Relaxed structures from a DFT study of Al(CH3CH(CH3)O)(N(CH3)2)2 adsorbed on Al-terminated γ-TiAl(110)

They can include metastable forms and reference structures, such as a clean host or a free molecule. Learned potentials proposed many of the starting structures, and made any amorphous part.

A slab (Al65C7H19N2OTi48), relaxed in rev-vdW-DF2 with the first 64 atoms held:
142
Lattice="13.8647 0 0 -4.3372 13.1689 0 0 0 27.5" pbc="T T F"
Al 5.795 0.823 6
Al 12.727 0.823 6
Al 3.519 2.469 6
Al 10.452 2.469 6
Al 1.244 4.115 6
Al 8.177 4.115 6
Al -1.031 5.761 6
Al 5.901 5.761 6
Al 3.626 7.407 6
Al 10.559 7.407 6
Al 1.351 9.054 6
Al 8.283 9.054 6
Al -0.924 10.7 6
Al 6.008 10.7 6
Al -3.2 12.346 6
Al 3.733 12.346 6
Ti 3.466 0 7.404
Ti 10.399 0 7.404
Ti 1.191 1.646 7.404
Ti 8.123 1.646 7.404
Ti -1.084 3.292 7.404
Ti 5.848 3.292 7.404
Ti 3.573 4.938 7.404
Ti 10.505 4.938 7.404
Ti 1.298 6.584 7.404
Ti 8.23 6.584 7.404
Ti -0.978 8.23 7.404
Ti 5.955 8.23 7.404
Ti -3.253 9.877 7.404
Ti 3.679 9.877 7.404
Ti 1.404 11.523 7.404
Ti 8.337 11.523 7.404
Al 5.795 0.823 8.808
Al 12.727 0.823 8.808
Al 3.519 2.469 8.808
Al 10.452 2.469 8.808
Al 1.244 4.115 8.808
Al 8.177 4.115 8.808
Al -1.031 5.761 8.808
Al 5.901 5.761 8.808
Al 3.626 7.407 8.808
Al 10.559 7.407 8.808
Al 1.351 9.054 8.808
Al 8.283 9.054 8.808
Al -0.924 10.7 8.808
Al 6.008 10.7 8.808
Al -3.2 12.346 8.808
Al 3.733 12.346 8.808
Ti 3.466 0 10.212
Ti 10.399 0 10.212
Ti 1.191 1.646 10.212
Ti 8.123 1.646 10.212
Ti -1.084 3.292 10.212
Ti 5.848 3.292 10.212
Ti 3.573 4.938 10.212
Ti 10.505 4.938 10.212
Ti 1.298 6.584 10.212
Ti 8.23 6.584 10.212
Ti -0.978 8.23 10.212
Ti 5.955 8.23 10.212
Ti -3.253 9.877 10.212
Ti 3.679 9.877 10.212
Ti 1.404 11.523 10.212
Ti 8.337 11.523 10.212
Al 5.786 0.806 11.648
Al 12.714 0.831 11.626
Al 3.52 2.467 11.625
Al 10.441 2.471 11.638
Al 1.24 4.132 11.636
Al 8.174 4.105 11.646
Al 5.914 5.743 11.635
Al -1.019 5.778 11.646
Al 3.636 7.396 11.619
Al 10.577 7.413 11.636
Al 8.292 9.05 11.62
Al 1.355 9.063 11.637
Al -0.924 10.708 11.632
Al 6.01 10.696 11.612
Al 3.715 12.335 11.613
Al -3.208 12.357 11.612
Ti 3.461 0.007 13.046
Ti 1.179 1.667 13.03
Ti 3.58 4.931 13.038
Ti 5.985 8.218 13.024
Ti -3.244 9.899 13.033
Ti 3.693 9.851 12.982
Ti 8.315 11.521 13.019
Ti 6.033 13.161 13.042
Ti 8.088 1.614 13.077
Ti 5.833 3.231 13.096
Ti 12.766 3.306 13.056
Ti 10.515 4.951 13.071
Ti 1.331 6.636 13.094
Ti 8.262 6.584 13.058
Ti -0.93 8.274 13.081
Ti 1.356 11.494 13.114
Al 12.703 0.827 14.346
Al 3.497 2.478 14.339
Al 3.68 7.386 14.334
Al 8.294 9.059 14.345
Al 6.011 10.686 14.328
Al 3.725 12.293 14.291
Al -3.255 12.385 14.298
Al 10.435 2.464 14.367
Al 1.24 4.132 14.356
Al 8.174 4.098 14.379
Al 5.923 5.744 14.355
Al -1.008 5.794 14.379
Al 10.591 7.437 14.368
Al -1.089 10.669 14.504
Al 5.803 0.786 14.588
Al 1.473 9.096 14.576
Al 1.012 11.503 15.899
O -0.74 11.04 16.346
H 3.778 10.421 16.368
N 1.759 9.772 16.539
H -3.341 10.246 16.496
N 5.687 0.152 16.59
H 3.644 0.712 16.778
H 3.445 13.007 16.861
H 3.592 8.781 17.022
C 3.151 9.796 17.02
H -0.048 8.806 17.12
H 4.813 1.985 17.221
C 6.941 0.362 17.344
C 4.609 0.899 17.272
H -2.117 12.271 17.268
H 7.201 1.435 17.378
H 1.435 7.848 17.369
C 1.003 8.863 17.429
C -2.771 10.229 17.436
C -1.667 11.274 17.445
H -2.35 9.219 17.565
H 3.196 10.19 18.053
H 4.53 0.623 18.337
H 10.396 10.423 18.265
H 2.51 13.158 18.38
H 1.058 9.194 18.48
H 0.034 11.786 18.727
C -0.937 11.274 18.784
H -0.762 10.248 19.135
H -1.547 11.791 19.539

A slab (Al65C7H19N2OTi48), relaxed in rev-vdW-DF2 with the first 64 atoms held:
142
Lattice="13.8647 0 0 -4.3372 13.1689 0 0 0 27.5" pbc="T T F"
Al 5.795 0.823 6
Al 12.727 0.823 6
Al 3.519 2.469 6
Al 10.452 2.469 6
Al 1.244 4.115 6
Al 8.177 4.115 6
Al -1.031 5.761 6
Al 5.901 5.761 6
Al 3.626 7.407 6
Al 10.559 7.407 6
Al 1.351 9.054 6
Al 8.283 9.054 6
Al -0.924 10.7 6
Al 6.008 10.7 6
Al -3.2 12.346 6
Al 3.733 12.346 6
Ti 3.466 0 7.404
Ti 10.399 0 7.404
Ti 1.191 1.646 7.404
Ti 8.123 1.646 7.404
Ti -1.084 3.292 7.404
Ti 5.848 3.292 7.404
Ti 3.573 4.938 7.404
Ti 10.505 4.938 7.404
Ti 1.298 6.584 7.404
Ti 8.23 6.584 7.404
Ti -0.978 8.23 7.404
Ti 5.955 8.23 7.404
Ti -3.253 9.877 7.404
Ti 3.679 9.877 7.404
Ti 1.404 11.523 7.404
Ti 8.337 11.523 7.404
Al 5.795 0.823 8.808
Al 12.727 0.823 8.808
Al 3.519 2.469 8.808
Al 10.452 2.469 8.808
Al 1.244 4.115 8.808
Al 8.177 4.115 8.808
Al -1.031 5.761 8.808
Al 5.901 5.761 8.808
Al 3.626 7.407 8.808
Al 10.559 7.407 8.808
Al 1.351 9.054 8.808
Al 8.283 9.054 8.808
Al -0.924 10.7 8.808
Al 6.008 10.7 8.808
Al -3.2 12.346 8.808
Al 3.733 12.346 8.808
Ti 3.466 0 10.212
Ti 10.399 0 10.212
Ti 1.191 1.646 10.212
Ti 8.123 1.646 10.212
Ti -1.084 3.292 10.212
Ti 5.848 3.292 10.212
Ti 3.573 4.938 10.212
Ti 10.505 4.938 10.212
Ti 1.298 6.584 10.212
Ti 8.23 6.584 10.212
Ti -0.978 8.23 10.212
Ti 5.955 8.23 10.212
Ti -3.253 9.877 10.212
Ti 3.679 9.877 10.212
Ti 1.404 11.523 10.212
Ti 8.337 11.523 10.212
Al 5.806 0.82 11.607
Al 12.739 0.839 11.648
Al 3.527 2.472 11.634
Al 10.47 2.471 11.638
Al 1.253 4.121 11.639
Al 8.175 4.117 11.629
Al -1.043 5.765 11.622
Al 5.89 5.75 11.649
Al 3.623 7.389 11.607
Al 10.539 7.412 11.635
Al 8.276 9.047 11.643
Al 1.346 9.054 11.611
Al -0.932 10.707 11.621
Al 6.012 10.692 11.635
Al 3.741 12.34 11.626
Al -3.203 12.364 11.636
Ti 3.482 0.016 13.037
Ti 8.143 1.648 13.032
Ti 10.5 4.94 13.041
Ti 1.274 6.586 12.985
Ti -0.996 8.254 13.025
Ti 3.679 9.853 13.037
Ti 1.404 11.501 13.017
Ti 1.22 1.708 13.089
Ti -1.041 3.338 13.101
Ti 5.858 3.3 13.053
Ti 3.566 4.882 13.116
Ti 8.183 6.555 13.095
Ti 5.939 8.195 13.069
Ti 10.6 9.902 13.056
Ti 8.338 11.53 13.067
Ti 6.074 13.16 13.055
Al 5.842 0.778 14.285
Al -1.062 5.805 14.34
Al 3.583 7.39 14.274
Al 1.339 9.052 14.325
Al -0.926 10.711 14.346
Al 3.739 12.328 14.344
Al 12.748 0.848 14.379
Al 10.468 2.469 14.358
Al 8.189 4.102 14.353
Al 10.539 7.42 14.357
Al 8.267 9.046 14.379
Al 6.004 10.684 14.366
Al -3.191 12.377 14.358
Al 3.549 2.293 14.513
Al 1.254 4.245 14.594
Al 5.873 5.785 14.599
Al 3.698 4.55 15.891
O 3.901 2.742 16.346
H 1.839 6.868 16.344
N 1.843 4.75 16.559
N 5.253 5.528 16.593
H 3.421 0.006 16.686
H 6.518 3.848 16.82
H 4.236 7.399 16.786
H 5.738 0.794 17.026
C 1.453 6.094 17.023
H 0.352 6.2 17.045
H 1.401 2.756 17.136
H 2.008 0.966 17.163
C 4.991 6.792 17.312
C 3.037 0.705 17.445
C 6.259 4.769 17.359
H 5.91 7.401 17.377
C 1.244 3.777 17.494
H 7.18 5.369 17.477
C 3.956 1.915 17.559
H 0.153 3.945 17.554
C 5.374 1.434 17.846
H 6.086 2.251 17.989
H 1.837 6.281 18.043
H 4.624 6.595 18.336
H 3.006 0.18 18.411
H 3.617 2.567 18.384
H 5.887 4.508 18.367
H 1.658 3.877 18.515
H 5.366 0.822 18.761

A slab (Al65C7H19N2OTi48), relaxed in rev-vdW-DF2 with the first 64 atoms held:
142
Lattice="13.8647 0 0 -4.3372 13.1689 0 0 0 27.5" pbc="T T F"
Al 5.795 0.823 6
Al 12.727 0.823 6
Al 3.519 2.469 6
Al 10.452 2.469 6
Al 1.244 4.115 6
Al 8.177 4.115 6
Al -1.031 5.761 6
Al 5.901 5.761 6
Al 3.626 7.407 6
Al 10.559 7.407 6
Al 1.351 9.054 6
Al 8.283 9.054 6
Al -0.924 10.7 6
Al 6.008 10.7 6
Al -3.2 12.346 6
Al 3.733 12.346 6
Ti 3.466 0 7.404
Ti 10.399 0 7.404
Ti 1.191 1.646 7.404
Ti 8.123 1.646 7.404
Ti -1.084 3.292 7.404
Ti 5.848 3.292 7.404
Ti 3.573 4.938 7.404
Ti 10.505 4.938 7.404
Ti 1.298 6.584 7.404
Ti 8.23 6.584 7.404
Ti -0.978 8.23 7.404
Ti 5.955 8.23 7.404
Ti -3.253 9.877 7.404
Ti 3.679 9.877 7.404
Ti 1.404 11.523 7.404
Ti 8.337 11.523 7.404
Al 5.795 0.823 8.808
Al 12.727 0.823 8.808
Al 3.519 2.469 8.808
Al 10.452 2.469 8.808
Al 1.244 4.115 8.808
Al 8.177 4.115 8.808
Al -1.031 5.761 8.808
Al 5.901 5.761 8.808
Al 3.626 7.407 8.808
Al 10.559 7.407 8.808
Al 1.351 9.054 8.808
Al 8.283 9.054 8.808
Al -0.924 10.7 8.808
Al 6.008 10.7 8.808
Al -3.2 12.346 8.808
Al 3.733 12.346 8.808
Ti 3.466 0 10.212
Ti 10.399 0 10.212
Ti 1.191 1.646 10.212
Ti 8.123 1.646 10.212
Ti -1.084 3.292 10.212
Ti 5.848 3.292 10.212
Ti 3.573 4.938 10.212
Ti 10.505 4.938 10.212
Ti 1.298 6.584 10.212
Ti 8.23 6.584 10.212
Ti -0.978 8.23 10.212
Ti 5.955 8.23 10.212
Ti -3.253 9.877 10.212
Ti 3.679 9.877 10.212
Ti 1.404 11.523 10.212
Ti 8.337 11.523 10.212
Al 5.806 0.82 11.607
Al 12.74 0.839 11.648
Al 3.528 2.472 11.634
Al 10.47 2.471 11.638
Al 1.254 4.12 11.64
Al 8.176 4.117 11.629
Al -1.043 5.765 11.622
Al 5.89 5.75 11.649
Al 3.623 7.389 11.607
Al 10.54 7.411 11.635
Al 8.276 9.047 11.643
Al 1.346 9.053 11.611
Al -0.933 10.706 11.621
Al 6.012 10.692 11.635
Al 3.741 12.34 11.626
Al -3.203 12.364 11.636
Ti 3.482 0.015 13.037
Ti 8.144 1.648 13.032
Ti 10.501 4.94 13.041
Ti 1.275 6.586 12.985
Ti -0.995 8.253 13.025
Ti 3.679 9.853 13.037
Ti 1.404 11.5 13.017
Ti 1.221 1.708 13.089
Ti -1.04 3.338 13.101
Ti 5.86 3.301 13.052
Ti 3.567 4.883 13.115
Ti 8.184 6.555 13.094
Ti 5.939 8.195 13.069
Ti 10.599 9.901 13.055
Ti 8.337 11.529 13.066
Ti 6.074 13.159 13.055
Al 5.843 0.778 14.284
Al -1.06 5.805 14.341
Al 3.584 7.39 14.274
Al 1.339 9.052 14.325
Al -0.926 10.711 14.346
Al 3.739 12.328 14.343
Al 12.748 0.848 14.378
Al 10.469 2.468 14.358
Al 8.191 4.102 14.352
Al 10.54 7.42 14.357
Al 8.267 9.045 14.379
Al 6.004 10.684 14.366
Al -3.192 12.376 14.358
Al 3.551 2.294 14.511
Al 1.256 4.245 14.595
Al 5.875 5.786 14.598
Al 3.702 4.551 15.89
O 3.908 2.742 16.345
H 1.842 6.868 16.343
N 1.848 4.75 16.559
N 5.257 5.529 16.591
H 3.439 0.002 16.678
H 6.52 3.847 16.82
H 4.243 7.401 16.783
H 5.753 0.809 17.024
C 1.457 6.094 17.022
H 0.356 6.2 17.046
H 2.02 0.959 17.139
H 1.41 2.756 17.141
C 4.996 6.793 17.31
C 3.045 0.701 17.432
C 6.263 4.769 17.358
H 5.916 7.401 17.376
C 1.25 3.778 17.496
H 7.186 5.368 17.472
C 3.96 1.913 17.556
H 0.158 3.943 17.554
C 5.378 1.437 17.849
H 6.083 2.257 18.009
H 1.843 6.283 18.042
H 4.628 6.597 18.334
H 3.005 0.175 18.399
H 3.614 2.562 18.381
H 5.892 4.513 18.367
H 1.662 3.882 18.517
H 5.367 0.815 18.757

A slab (Al65C7H19N2OTi48), relaxed in rev-vdW-DF2 with the first 64 atoms held:
142
Lattice="13.8647 0 0 -4.3372 13.1689 0 0 0 27.5" pbc="T T F"
Al 5.795 0.823 6
Al 12.727 0.823 6
Al 3.519 2.469 6
Al 10.452 2.469 6
Al 1.244 4.115 6
Al 8.177 4.115 6
Al -1.031 5.761 6
Al 5.901 5.761 6
Al 3.626 7.407 6
Al 10.559 7.407 6
Al 1.351 9.054 6
Al 8.283 9.054 6
Al -0.924 10.7 6
Al 6.008 10.7 6
Al -3.2 12.346 6
Al 3.733 12.346 6
Ti 3.466 0 7.404
Ti 10.399 0 7.404
Ti 1.191 1.646 7.404
Ti 8.123 1.646 7.404
Ti -1.084 3.292 7.404
Ti 5.848 3.292 7.404
Ti 3.573 4.938 7.404
Ti 10.505 4.938 7.404
Ti 1.298 6.584 7.404
Ti 8.23 6.584 7.404
Ti -0.978 8.23 7.404
Ti 5.955 8.23 7.404
Ti -3.253 9.877 7.404
Ti 3.679 9.877 7.404
Ti 1.404 11.523 7.404
Ti 8.337 11.523 7.404
Al 5.795 0.823 8.808
Al 12.727 0.823 8.808
Al 3.519 2.469 8.808
Al 10.452 2.469 8.808
Al 1.244 4.115 8.808
Al 8.177 4.115 8.808
Al -1.031 5.761 8.808
Al 5.901 5.761 8.808
Al 3.626 7.407 8.808
Al 10.559 7.407 8.808
Al 1.351 9.054 8.808
Al 8.283 9.054 8.808
Al -0.924 10.7 8.808
Al 6.008 10.7 8.808
Al -3.2 12.346 8.808
Al 3.733 12.346 8.808
Ti 3.466 0 10.212
Ti 10.399 0 10.212
Ti 1.191 1.646 10.212
Ti 8.123 1.646 10.212
Ti -1.084 3.292 10.212
Ti 5.848 3.292 10.212
Ti 3.573 4.938 10.212
Ti 10.505 4.938 10.212
Ti 1.298 6.584 10.212
Ti 8.23 6.584 10.212
Ti -0.978 8.23 10.212
Ti 5.955 8.23 10.212
Ti -3.253 9.877 10.212
Ti 3.679 9.877 10.212
Ti 1.404 11.523 10.212
Ti 8.337 11.523 10.212
Al 5.804 0.83 11.623
Al 12.723 0.819 11.619
Al 3.514 2.471 11.623
Al 10.438 2.46 11.648
Al 1.236 4.117 11.633
Al 8.174 4.104 11.624
Al -1.031 5.755 11.639
Al 5.898 5.766 11.623
Al 3.622 7.415 11.633
Al 10.565 7.403 11.63
Al 1.357 9.056 11.639
Al 8.289 9.052 11.625
Al -0.918 10.695 11.63
Al 6.01 10.705 11.619
Al -3.197 12.341 11.625
Al 3.737 12.361 11.648
Ti 1.192 1.645 13.029
Ti 5.834 3.303 13.018
Ti 3.563 4.945 13.046
Ti 10.502 4.92 13.048
Ti 8.236 6.586 13.037
Ti 5.956 8.23 13.029
Ti -3.242 9.869 13.045
Ti 1.419 11.531 13.047
Ti 8.341 11.519 13.031
Ti -0.872 13.162 13.037
Ti 10.393 0.003 13.067
Ti 12.753 3.264 13.067
Ti 1.293 6.588 13.069
Ti -0.967 8.223 13.067
Ti 3.697 9.912 13.067
Ti 8.127 1.643 13.153
Al 5.768 0.84 14.314
Al 12.755 0.803 14.321
Al 3.507 2.466 14.342
Al 8.154 4.135 14.316
Al 5.901 5.775 14.342
Al 6.035 10.68 14.323
Al 1.233 4.105 14.365
Al -1.045 5.736 14.382
Al 3.632 7.421 14.365
Al 10.559 7.394 14.365
Al 8.29 9.048 14.351
Al 1.37 9.076 14.382
Al -0.912 10.704 14.365
Al -3.193 12.341 14.351
Al 10.494 2.49 14.583
Al 3.723 12.299 14.584
Al 8.324 1.501 16.079
H 5.789 3.343 16.288
N 10.126 2.266 16.542
N 3.804 12.72 16.544
H 11.331 0.52 16.73
H 1.685 12.917 16.736
H 9.306 4.228 16.751
H 5.829 12.09 16.753
O 7.277 2.268 17.232
C 11.133 1.461 17.261
H 12.087 2.016 17.329
C 6.139 3.098 17.318
C 10.009 3.555 17.263
H 10.992 4.061 17.293
H 4.62 10.928 17.348
H 2.343 11.358 17.28
C 4.867 12.002 17.276
C 2.533 12.446 17.254
H 4.705 1.465 17.491
H 7.255 4.966 17.457
C 5.004 2.373 18.037
C 6.488 4.409 18.017
H 4.119 3.023 18.122
H 5.599 5.054 18.103
H 10.798 1.227 18.287
H 9.643 3.398 18.291
H 4.982 12.398 18.301
H 2.566 12.841 18.282
H 6.876 4.211 19.029
H 5.321 2.079 19.05
